Relaxed structures from a DFT study of the reaction Si-O + NH3 → Si-NH2 + H-O of one molecule with one Si-O bond in amorphous silicon oxycarbide with 9% C and no H (modelled as Si42C10O64)

They can include metastable forms, forms that only their symmetry keeps from distorting, and reference structures, such as a clean host or a free molecule. Many lattices were held, and may come from another functional. Learned potentials proposed many of the starting structures, and made any amorphous part.

A cell of the film with the gas or its products, at a minimum along the reaction's path (10 C, 3 H, 1 N, 64 O and 42 Si atoms), relaxed in r2SCAN+rVV10:
120
Lattice="11.4653 -0.0098 0.0348 -0.0104 11.7536 -0.1837 0.0364 -0.1831 11.8966" pbc="T T T"
Si 11.288 8.839 -0.074
O 2.32 5.473 -0.049
Si 0.899 6.218 0.019
O 1.088 7.828 0.011
Si 8.18 8.676 0.116
Si 5.324 9.452 0.313
O 3.355 0.626 0.372
Si 2.573 3.921 0.417
O 0.213 10.309 0.424
O 9.248 5.42 0.609
Si 5.599 3.937 0.681
O 1.139 3.315 0.902
Si 8.721 3.949 1.043
C 9.818 8.255 0.997
O 3.936 9.202 1.168
C 6.933 9.502 1.26
Si 9.997 6.472 1.599
C 3.922 3.898 1.674
C 0.286 5.865 1.746
C 7.878 1.16 1.804
Si 3.146 0.195 1.931
C 7.044 4.058 1.881
Si 0.367 10.87 1.923
O 11.153 0.572 2.047
O 4.133 6.749 2.002
Si 0.18 3.948 2.075
Si 7.493 11.162 2.086
C 9.954 3.231 2.201
O 1.945 10.967 2.18
O 9.081 10.801 2.278
O 4.552 11.388 2.284
Si 9.793 1.359 2.447
O 6.819 6.841 2.512
Si 3.773 8.261 2.479
Si 9.647 9.298 2.557
O 2.862 1.531 2.748
Si 3.912 5.371 2.821
Si 6.89 8.437 2.767
Si 6.986 2.467 2.858
O 2.176 8.093 2.93
O 11.158 9.773 3.018
Si 3.937 2.662 3.121
O 9.379 6.215 3.098
Si 6.753 5.368 3.199
Si 1.256 6.707 3.195
O 5.456 2.103 3.303
O 0.857 3.527 3.512
O 8.406 8.7 3.466
C 5.261 8.918 3.603
Si 5.17 10.751 3.634
O 6.73 11.251 3.569
O 5.24 5.008 3.664
Si 9.469 3.142 4.022
C 2.509 5.648 4.043
O 9.931 1.554 4.125
O 7.846 2.903 4.189
O 0.073 6.785 4.346
Si 10.11 6.021 4.546
O 3.288 3.143 4.558
Si 1.908 4.02 4.641
O 7.445 5.449 4.669
O 4.175 11.184 4.847
O 10.061 4.396 4.872
O 4.649 6.932 5.213
Si 5.52 8.252 5.307
Si 3.135 6.547 5.523
O 9.367 6.748 5.769
O 6.989 7.788 5.796
Si 7.789 6.39 5.937
O 2.209 7.847 5.926
O 1.156 4.015 6.096
Si 4.14 10.609 6.368
O 4.988 9.238 6.454
O 3.418 5.694 6.887
O 2.68 10.234 6.969
O 7.568 5.578 7.304
Si 2.011 8.772 7.271
O 4.999 -0.071 7.362
Si 0.937 4.349 7.672
O 0.478 9.031 7.707
H 9.505 0.032 7.797
O 1.283 5.893 8.09
O 10.891 4.363 8.313
Si 2.848 6.285 8.294
O 2.853 7.906 8.419
O 1.953 3.383 8.505
O 9.429 9.68 8.528
H 8.508 1.1 8.624
O 10.392 7.083 8.562
Si 5.793 0.001 8.743
N 9.204 0.349 8.719
Si 10.677 8.667 8.73
O 6.625 1.397 8.755
O 6.893 10.606 8.823
O 4.594 3.013 8.924
Si 7.502 5.295 8.892
H 10.016 0.737 9.203
O 7.029 3.814 9.279
Si 10.476 5.641 9.309
Si 3.246 3.706 9.437
O 3.47 5.342 9.445
O 6.408 6.343 9.469
Si 6.013 2.635 9.624
O 8.925 5.377 9.646
Si 8.387 10.625 9.554
O 4.567 0.208 9.805
O 11.13 8.873 10.258
O 11.408 5.649 10.675
O 8.397 9.426 10.719
O 8.196 0.142 10.945
O 3.031 3.054 10.907
Si 6.147 6.595 11.047
O 5.27 7.963 11.205
Si 4.773 0.465 11.395
C 5.914 2.063 11.469
O 8.63 2.749 11.647
O 5.419 10.756 11.573
O 5.63 5.153 11.664
O 7.575 7.039 11.671
Si 7.706 1.388 11.861

A cell of the film with the gas or its products, at a minimum along the reaction's path (10 C, 3 H, 1 N, 64 O and 42 Si atoms), relaxed in r2SCAN+rVV10:
120
Lattice="11.4653 -0.0098 0.0348 -0.0104 11.7536 -0.1837 0.0364 -0.1831 11.8966" pbc="T T T"
O 2.268 5.463 -0.059
Si 0.856 6.227 -0.001
O 1.052 7.84 0.04
Si 11.237 8.826 -0.043
Si 8.095 8.537 0.196
Si 5.289 9.423 0.328
O 3.342 0.571 0.376
Si 2.539 3.912 0.405
O 0.148 10.288 0.477
O 9.233 5.368 0.593
Si 5.553 3.894 0.672
O 1.106 3.29 0.876
Si 8.694 3.904 1.023
C 9.765 8.205 1.021
O 3.897 9.19 1.176
C 6.889 9.449 1.299
Si 9.963 6.416 1.6
C 3.88 3.878 1.672
C 0.249 5.838 1.728
C 7.86 1.095 1.765
Si 3.118 0.155 1.937
C 7.01 4.025 1.857
O 4.109 6.734 1.998
Si 0.339 10.827 1.974
O 11.142 0.535 2.111
Si 0.152 3.917 2.056
Si 7.464 11.112 2.102
C 9.923 3.19 2.191
O 1.922 10.923 2.204
O 9.051 10.754 2.306
O 4.522 11.355 2.301
Si 9.772 1.322 2.458
Si 3.729 8.238 2.482
O 6.782 6.805 2.564
Si 9.61 9.25 2.591
O 2.822 1.498 2.738
Si 6.944 2.42 2.812
Si 3.876 5.356 2.82
Si 6.842 8.397 2.817
O 2.128 8.07 2.913
Si 3.892 2.639 3.104
O 9.333 6.145 3.093
O 11.122 9.719 3.055
Si 6.719 5.317 3.208
Si 1.208 6.679 3.174
O 5.414 2.067 3.261
O 0.831 3.507 3.49
O 8.367 8.659 3.501
C 5.21 8.886 3.63
O 6.694 11.223 3.577
O 5.201 4.98 3.667
Si 5.134 10.719 3.654
Si 9.418 3.117 3.999
C 2.464 5.641 4.022
O 9.896 1.537 4.142
O 7.8 2.85 4.147
O 0.019 6.753 4.324
O 3.252 3.127 4.539
Si 10.066 5.976 4.546
Si 1.874 4.015 4.63
O 7.409 5.367 4.683
O 10.018 4.347 4.877
O 4.137 11.147 4.867
O 4.548 6.911 5.246
Si 5.454 8.205 5.33
Si 3.018 6.555 5.528
O 9.314 6.697 5.766
O 6.926 7.718 5.784
Si 7.738 6.326 5.942
O 2.097 7.876 5.912
O 1.139 4.033 6.064
Si 4.115 10.574 6.391
O 4.963 9.205 6.486
H 10.683 2.203 6.739
O 3.247 5.702 6.885
O 2.656 10.214 7.003
H 0.672 1.556 7.124
O 7.511 5.545 7.322
Si 1.893 8.786 7.271
O 4.98 -0.09 7.36
N 11.422 2.216 7.445
Si 0.711 4.04 7.674
O 0.382 9.209 7.697
O 1.081 5.683 8.113
H 11.009 1.882 8.318
O 10.668 4.398 8.336
Si 2.599 6.2 8.286
O 2.572 7.829 8.437
O 1.931 3.309 8.543
O 10.336 7.258 8.53
Si 5.766 0.019 8.741
O 9.437 10.009 8.677
O 6.614 1.392 8.754
Si 10.625 8.837 8.764
O 4.614 3.071 8.939
Si 7.487 5.32 8.925
O 6.829 10.586 8.862
Si 10.457 5.769 9.245
Si 3.221 3.705 9.434
O 7.082 3.82 9.351
O 3.357 5.345 9.43
O 6.342 6.327 9.488
Si 6.031 2.643 9.616
O 8.889 5.589 9.656
Si 8.218 10.469 9.713
O 4.533 0.183 9.803
O 11.062 8.925 10.302
O 11.359 5.754 10.646
O 8.217 9.213 10.726
O 8.287 0.108 10.823
O 3.045 3.045 10.914
Si 6.056 6.543 11.062
O 5.224 7.942 11.216
Si 4.756 0.433 11.391
C 5.914 2.013 11.454
O 8.632 2.693 11.632
O 5.522 5.094 11.643
O 5.431 10.729 11.576
Si 7.715 1.335 11.812
O 7.461 6.914 11.785

A cell of the film after the reaction (10 C, 3 H, 1 N, 64 O and 42 Si atoms), relaxed in r2SCAN+rVV10:
120
Lattice="11.4653 -0.0098 0.0348 -0.0104 11.7536 -0.1837 0.0364 -0.1831 11.8966" pbc="T T T"
O 2.353 5.555 -0.061
Si 0.902 6.249 -0.012
Si 7.608 1.764 0.129
Si 8.127 8.696 0.053
O 0.145 10.373 0.237
O 3.369 0.715 0.33
Si 5.311 9.485 0.281
Si 2.58 3.991 0.399
O 9.239 5.528 0.623
Si 5.575 3.994 0.698
O 1.13 3.415 0.877
C 9.78 8.339 0.907
Si 8.698 4.08 1.094
O 3.935 9.222 1.143
C 6.928 9.572 1.211
Si 10.007 6.581 1.584
C 3.91 3.943 1.68
C 0.3 5.972 1.73
Si 0.314 10.95 1.742
Si 3.125 0.263 1.873
O 11.086 0.65 1.936
C 7.845 1.301 1.925
C 7.018 4.15 1.925
O 4.134 6.787 2.003
O 1.89 11.04 1.998
Si 0.175 4.043 2.057
Si 7.464 11.265 2.068
C 9.945 3.344 2.214
O 9.05 10.894 2.225
O 4.503 11.431 2.271
Si 9.774 1.469 2.444
O 6.803 6.923 2.52
Si 3.788 8.304 2.47
Si 9.623 9.392 2.465
O 2.848 1.574 2.733
Si 6.89 8.522 2.736
Si 3.904 5.41 2.822
O 2.194 8.16 2.922
O 11.152 9.847 2.86
Si 6.977 2.582 2.958
Si 3.922 2.703 3.122
O 9.405 6.343 3.091
Si 6.728 5.462 3.221
Si 1.27 6.783 3.191
O 5.444 2.177 3.359
O 8.413 8.788 3.412
O 0.856 3.595 3.481
C 5.259 8.98 3.584
Si 5.132 10.807 3.622
O 6.692 11.299 3.55
O 5.224 5.065 3.688
Si 9.492 3.243 4.043
C 2.504 5.691 4.033
O 9.965 1.655 4.117
O 7.871 3.027 4.263
O 0.096 6.888 4.343
Si 10.13 6.135 4.539
O 3.273 3.181 4.553
Si 1.898 4.056 4.628
O 7.449 5.565 4.674
O 4.131 11.22 4.844
O 10.09 4.513 4.871
O 4.687 6.983 5.195
Si 5.531 8.319 5.292
Si 3.18 6.565 5.495
O 9.386 6.863 5.761
O 7.002 7.888 5.809
Si 7.813 6.494 5.945
O 2.257 7.862 5.897
O 1.157 3.969 6.08
O 4.973 9.288 6.439
Si 4.118 10.655 6.372
O 3.469 5.689 6.837
O 2.675 10.231 7.008
O 4.991 -0.016 7.349
O 7.623 5.66 7.305
Si 2.036 8.742 7.256
O 0.469 8.925 7.633
Si 0.999 4.218 7.676
O 1.355 5.75 8.097
O 9.204 8.966 8.117
Si 2.892 6.218 8.262
O 2.067 3.268 8.449
O 10.976 4.149 8.375
O 2.842 7.843 8.403
H 9.029 0.402 8.509
O 10.597 6.797 8.506
Si 10.671 8.381 8.555
O 6.849 10.448 8.613
Si 5.839 -0.03 8.71
O 6.748 1.304 8.848
O 4.655 2.905 8.931
Si 7.532 5.292 8.875
H 10.325 11.355 8.976
N 9.315 11.461 9.008
Si 8.359 10.006 9.065
O 7.034 3.804 9.187
Si 10.53 5.419 9.343
Si 3.322 3.643 9.41
O 3.565 5.279 9.389
O 6.454 6.348 9.472
Si 6.095 2.593 9.624
O 8.954 5.31 9.645
O 4.632 0.194 9.79
O 10.902 8.885 10.085
H 8.755 0.217 10.484
O 8.259 9.301 10.528
O 11.426 5.485 10.714
O 3.046 3.095 10.908
Si 6.122 6.613 11.034
O 5.262 8.002 11.156
O 8.147 0.25 11.312
Si 4.799 0.511 11.376
C 5.9 2.138 11.498
O 5.396 10.794 11.573
O 8.568 2.908 11.695
O 5.591 5.187 11.655
O 7.524 7.041 11.713
O 1.022 7.679 11.696
Si 11.232 8.71 11.659

A cell of the film with the gas or its products, at a minimum along the reaction's path (10 C, 3 H, 1 N, 64 O and 42 Si atoms), relaxed in r2SCAN+rVV10:
120
Lattice="11.5211 0.0333 0.2848 0.0338 11.5168 0.5109 0.2905 0.5199 11.7174" pbc="T T T"
O 0.316 8.828 0.531
Si 11.071 0.716 0.675
Si 7.965 7.421 0.732
O 4.962 2.609 0.858
C 4.362 5.441 0.886
O 9.735 1.313 1.398
O 1.619 4.467 1.519
O 11.436 6.457 1.545
O 2.754 1.24 1.626
Si 0.435 3.33 1.576
O 7.084 4.491 1.647
O 6.652 7.062 1.615
Si 10.05 5.627 1.72
O 8.802 8.444 1.693
Si 5.928 5.655 1.906
O 10.501 4.108 2.041
Si 4.043 2.135 2.104
Si 0.565 9.281 2.062
Si 3.005 5.095 2.158
C 0.297 11.113 2.24
O 7.434 1.382 2.42
Si 1.536 0.646 2.573
O 2.021 8.834 2.596
Si 8.943 1.023 2.754
O 4.907 1.114 3.029
O 9.328 6.271 3.014
C 0.791 2.296 3.137
O 2.671 6.423 3.1
C 3.617 3.632 3.181
Si 9.237 7.899 3.185
O 5.568 5.583 3.493
Si 6.343 1.584 3.578
C 10.8 8.688 3.692
O 9.106 10.967 3.682
Si 2.523 7.893 3.82
Si 10.625 10.488 3.917
O 6.332 3.132 3.96
O 9.579 1.739 4.064
Si 2.14 3.175 4.135
Si 5.124 4.164 4.152
O 2.225 11.197 4.242
O 8.13 8.068 4.342
O 3.945 8.54 4.324
Si 10.934 2.355 4.68
O 1.463 4.539 4.739
O 6.823 0.782 4.861
O 10.487 3.853 5.143
O 11.349 10.825 5.344
O 2.592 2.179 5.356
Si 11.241 7.997 5.407
C 1.471 8.418 5.399
Si 1.402 10.332 5.373
O 11.071 6.38 5.461
O 5.928 7.686 5.734
O 5.041 4.287 5.763
Si 11.559 4.884 5.754
O 3.617 6.474 5.753
Si 4.364 7.948 5.774
Si 7.41 8.27 5.752
O 7.354 9.85 6.03
O 11.59 1.703 6.054
Si 1.579 1.35 6.313
O 4.985 10.907 6.511
Si 6.584 11.184 6.461
Si 4.18 5.266 6.678
O 10.383 8.571 6.703
O 0.298 4.548 7.045
O 8.114 7.54 7.01
C 1.955 11.055 6.953
O 2.99 4.398 7.301
Si 1.901 8.045 7.266
C 3.715 8.607 7.449
Si 3.729 10.548 7.475
O 5.043 6.009 7.833
O 7.233 11.712 7.839
O 1.838 1.769 7.867
Si 1.591 4.921 7.943
O 1.668 6.552 7.878
Si 9.277 8.267 7.875
O 0.903 8.944 8.254
Si 0.92 10.549 8.45
Si 4.689 7.422 8.59
O 8.736 9.637 8.575
O 3.973 11.582 8.773
Si 2.634 0.801 8.936
O 11.054 11.414 8.946
O 9.745 7.258 9.046
H 5.419 3.734 9.064
O 6.06 8.136 9.082
Si 7.862 10.911 9.096
O 1.558 4.168 9.354
Si 10.3 0.779 9.625
O 10.444 2.41 9.595
O 1.754 11.01 9.793
H 4.762 2.429 9.868
N 5.434 3.198 9.935
O 3.919 6.892 9.914
H 6.376 2.815 10.028
O 6.546 10.517 9.988
O 8.772 11.907 9.984
O 10.725 5.038 10.088
O 2.861 1.818 10.159
Si 10.328 6.588 10.4
Si 6.284 8.993 10.453
Si 2.14 3.273 10.581
O 11.701 7.42 10.736
Si 10.536 3.566 10.769
O 6.628 4.987 11.002
O 3.399 4.148 11.096
O 7.71 8.627 11.108
O 9.017 3.711 11.445
O 5.012 8.678 11.422
Si 5.042 4.358 11.482
Si 4.052 7.321 11.488
C 0.564 2.939 11.613
O 10.939 11.895 11.591
Si 0.915 7.811 11.818
Si 8.036 4.961 11.859
C 9.23 6.447 11.92
O 2.511 7.656 11.863
